Relaxed structures from a DFT study of the reaction F* + BF2* → BF3 (ligand's removal by a reducing agent's fragment; following BF3 → BF2* + F*; the grafted B is bonded to two Rh of the surface) on bare Rh(111)

They can include metastable forms and reference structures, such as a clean host or a free molecule. Learned potentials proposed many of the starting structures, and made any amorphous part.

A slab (BF3Rh64, net moment 1.1 μB), relaxed in r2SCAN+rVV10 with the first 32 atoms held:
68
Lattice="10.7142 0 0 -5.3571 9.2788 0 0 0 22.5" pbc="T T F"
Rh 0 1.546 6
Rh 2.679 1.546 6
Rh 5.357 1.546 6
Rh 8.036 1.546 6
Rh -1.339 3.866 6
Rh 1.339 3.866 6
Rh 4.018 3.866 6
Rh 6.696 3.866 6
Rh -2.679 6.186 6
Rh 0 6.186 6
Rh 2.679 6.186 6
Rh 5.357 6.186 6
Rh -4.018 8.506 6
Rh -1.339 8.506 6
Rh 1.339 8.506 6
Rh 4.018 8.506 6
Rh 1.339 0.773 8.187
Rh 4.018 0.773 8.187
Rh 6.696 0.773 8.187
Rh 9.375 0.773 8.187
Rh 0 3.093 8.187
Rh 2.679 3.093 8.187
Rh 5.357 3.093 8.187
Rh 8.036 3.093 8.187
Rh -1.339 5.413 8.187
Rh 1.339 5.413 8.187
Rh 4.018 5.413 8.187
Rh 6.696 5.413 8.187
Rh -2.679 7.732 8.187
Rh 0 7.732 8.187
Rh 2.679 7.732 8.187
Rh 5.357 7.732 8.187
Rh 0 0.002 10.34
Rh 5.349 0.004 10.347
Rh 8.031 0 10.344
Rh 6.704 2.322 10.324
Rh 9.371 2.322 10.339
Rh -0.004 4.64 10.34
Rh 2.678 4.638 10.33
Rh 5.357 4.635 10.33
Rh 8.035 4.638 10.342
Rh -1.338 6.953 10.319
Rh 4.017 6.96 10.329
Rh -2.673 9.276 10.335
Rh 1.345 2.316 10.352
Rh 4.021 2.339 10.376
Rh 6.676 6.949 10.373
Rh 1.357 6.952 10.379
Rh 8.027 1.548 12.497
Rh -0.013 1.552 12.499
Rh 2.648 1.554 12.504
Rh 4.018 3.845 12.509
Rh 6.709 3.845 12.491
Rh -1.347 3.871 12.501
Rh 1.309 3.865 12.492
Rh -2.668 6.2 12.495
Rh -0.018 6.192 12.495
Rh 2.65 6.201 12.509
Rh 5.384 6.203 12.507
Rh -4.019 8.509 12.498
Rh 1.342 8.508 12.509
Rh 4.019 8.535 12.493
Rh 5.358 1.539 12.551
Rh -1.35 8.505 12.553
F 4.016 5.417 14.076
B 4.546 0.476 14.288
F 3.512 1.07 14.94
F 0.097 9.216 15.118

A slab (BF3Rh64, net moment 1.2 μB), relaxed in r2SCAN+rVV10 with the first 32 atoms held:
68
Lattice="10.7142 0 0 -5.3571 9.2788 0 0 0 22.5" pbc="T T F"
Rh 0 1.546 6
Rh 2.679 1.546 6
Rh 5.357 1.546 6
Rh 8.036 1.546 6
Rh -1.339 3.866 6
Rh 1.339 3.866 6
Rh 4.018 3.866 6
Rh 6.696 3.866 6
Rh -2.679 6.186 6
Rh 0 6.186 6
Rh 2.679 6.186 6
Rh 5.357 6.186 6
Rh -4.018 8.506 6
Rh -1.339 8.506 6
Rh 1.339 8.506 6
Rh 4.018 8.506 6
Rh 1.339 0.773 8.187
Rh 4.018 0.773 8.187
Rh 6.696 0.773 8.187
Rh 9.375 0.773 8.187
Rh 0 3.093 8.187
Rh 2.679 3.093 8.187
Rh 5.357 3.093 8.187
Rh 8.036 3.093 8.187
Rh -1.339 5.413 8.187
Rh 1.339 5.413 8.187
Rh 4.018 5.413 8.187
Rh 6.696 5.413 8.187
Rh -2.679 7.732 8.187
Rh 0 7.732 8.187
Rh 2.679 7.732 8.187
Rh 5.357 7.732 8.187
Rh 0.004 0.001 10.34
Rh 2.679 0.002 10.338
Rh 5.352 0.002 10.33
Rh 8.036 -0.001 10.33
Rh 1.341 2.318 10.331
Rh 6.691 2.318 10.335
Rh 0.004 4.634 10.339
Rh 2.678 4.634 10.334
Rh 5.354 4.636 10.344
Rh 8.034 4.639 10.339
Rh -4.016 6.965 10.346
Rh -1.343 6.966 10.347
Rh 4.019 6.96 10.34
Rh 4.037 2.306 10.372
Rh 9.36 2.305 10.382
Rh 1.338 6.983 10.374
Rh 0.006 1.548 12.502
Rh 5.332 1.564 12.512
Rh 8.062 1.56 12.512
Rh -1.335 3.875 12.5
Rh 1.338 3.865 12.496
Rh 4.01 3.873 12.5
Rh 6.698 3.893 12.495
Rh -2.678 6.18 12.501
Rh -0.003 6.173 12.499
Rh 2.682 6.175 12.496
Rh 5.355 6.183 12.501
Rh -4.021 8.5 12.503
Rh -1.361 8.488 12.498
Rh 1.34 8.471 12.509
Rh 4.04 8.49 12.492
Rh 2.665 1.545 12.581
F 6.705 0.764 14.078
B 2.69 1.445 14.595
F 3.233 0.418 15.251
F 2.175 2.401 15.362

A slab (BF3Rh64, net moment 1.2 μB), relaxed in r2SCAN+rVV10 with the first 32 atoms held:
68
Lattice="10.7142 0 0 -5.3571 9.2788 0 0 0 22.5" pbc="T T F"
Rh 0 1.546 6
Rh 2.679 1.546 6
Rh 5.357 1.546 6
Rh 8.036 1.546 6
Rh -1.339 3.866 6
Rh 1.339 3.866 6
Rh 4.018 3.866 6
Rh 6.696 3.866 6
Rh -2.679 6.186 6
Rh 0 6.186 6
Rh 2.679 6.186 6
Rh 5.357 6.186 6
Rh -4.018 8.506 6
Rh -1.339 8.506 6
Rh 1.339 8.506 6
Rh 4.018 8.506 6
Rh 1.339 0.773 8.187
Rh 4.018 0.773 8.187
Rh 6.696 0.773 8.187
Rh 9.375 0.773 8.187
Rh 0 3.093 8.187
Rh 2.679 3.093 8.187
Rh 5.357 3.093 8.187
Rh 8.036 3.093 8.187
Rh -1.339 5.413 8.187
Rh 1.339 5.413 8.187
Rh 4.018 5.413 8.187
Rh 6.696 5.413 8.187
Rh -2.679 7.732 8.187
Rh 0 7.732 8.187
Rh 2.679 7.732 8.187
Rh 5.357 7.732 8.187
Rh 0.003 0.002 10.342
Rh 2.681 0.001 10.337
Rh 8.03 0.001 10.344
Rh 4.019 2.318 10.333
Rh 6.7 2.32 10.322
Rh 9.372 2.32 10.338
Rh -0.004 4.644 10.334
Rh 5.356 4.639 10.329
Rh -4.017 6.963 10.339
Rh -1.339 6.953 10.319
Rh 1.335 6.966 10.336
Rh 4.019 6.961 10.337
Rh 5.349 0.032 10.391
Rh 1.346 2.314 10.351
Rh 2.698 4.628 10.371
Rh 8.013 4.63 10.379
Rh 2.634 1.549 12.502
Rh 8.057 1.535 12.491
Rh -0.011 1.552 12.499
Rh -1.332 3.872 12.498
Rh 1.322 3.877 12.497
Rh 3.987 3.897 12.508
Rh 6.721 3.883 12.502
Rh -2.672 6.203 12.497
Rh -0.005 6.189 12.49
Rh 2.671 6.194 12.495
Rh 5.355 6.216 12.49
Rh -4.023 8.503 12.501
Rh 1.357 8.489 12.51
Rh 4.018 8.507 12.499
Rh 5.357 1.518 12.579
Rh -1.346 8.492 12.551
F 5.391 3.133 14.086
B 4.476 0.256 14.319
F 3.503 0.954 14.952
F 0.079 9.081 15.136
